Relaxed structures from a DFT study of the gas-phase ligand exchange MoF6 + AlCl3 → MoClF5 + AlCl2F

They can include metastable forms and fragments. Learned potentials proposed many of the starting structures.

A free molecule (6 F and 1 Mo atoms, singlet), relaxed in ωB97X-D3(BJ):
7
pbc="F F F"
Mo 0 0 0
F -1.618 0.323 -0.76
F -0.445 -1.749 0.207
F 0.694 -0.37 -1.638
F 0.445 1.75 -0.206
F -0.694 0.37 1.638
F 1.619 -0.323 0.76

A free molecule (1 Cl, 5 F and 1 Mo atoms, singlet), relaxed in ωB97X-D3(BJ):
7
pbc="F F F"
Mo -0.001 -0.028 -0.02
Cl 0.103 1.77 1.31
F -1.318 0.735 -1.018
F -1.257 -0.797 1.049
F 1.312 -0.859 0.925
F -0.09 -1.495 -1.106
F 1.25 0.673 -1.14

The products' complex (1 Al, 3 Cl, 6 F and 1 Mo atoms, singlet), relaxed in ωB97X-D3(BJ):
11
pbc="F F F"
Mo -1.079 0.225 -0.51
F -2.29 0.005 0.819
F -0.808 0.067 -2.295
F -0.957 -1.584 -0.488
F 0.033 -0.15 1.315
F 1.044 -0.11 -0.805
F -2.583 0.971 -1.212
Al 1.705 -0.419 0.806
Cl 2.937 1.14 1.418
Cl 2.287 -2.394 1.047
Cl -0.287 2.248 -0.095

An intermediate (1 Al, 3 Cl, 6 F and 1 Mo atoms, singlet), relaxed in ωB97X-D3(BJ):
11
pbc="F F F"
Mo 0.811 0.975 0.035
F -0.82 1.682 -0.271
F -0.525 -0.387 1.007
F 1.78 1.181 -1.487
F 1.378 2.702 0.147
F 1.052 1.178 1.817
F 1.886 -0.468 0.267
Al -1.337 -1.57 -0.024
Cl -3.366 -1.156 -0.161
Cl -0.656 -3.49 0.374
Cl -0.203 -0.647 -1.704

The reactants' complex (1 Al, 3 Cl, 6 F and 1 Mo atoms, singlet), relaxed in ωB97X-D3(BJ):
11
pbc="F F F"
Mo -0.353 1.089 -0.886
F -1.335 2.339 -1.704
F -1.734 0.487 0.092
F -0.7 -0.151 -2.146
F 1.156 1.539 -1.769
F 0.122 2.195 0.454
F 0.732 -0.256 -0.015
Al 0.57 -1.644 1.325
Cl -0.088 -0.429 2.903
Cl -0.891 -2.792 0.355
Cl 2.52 -2.378 1.392
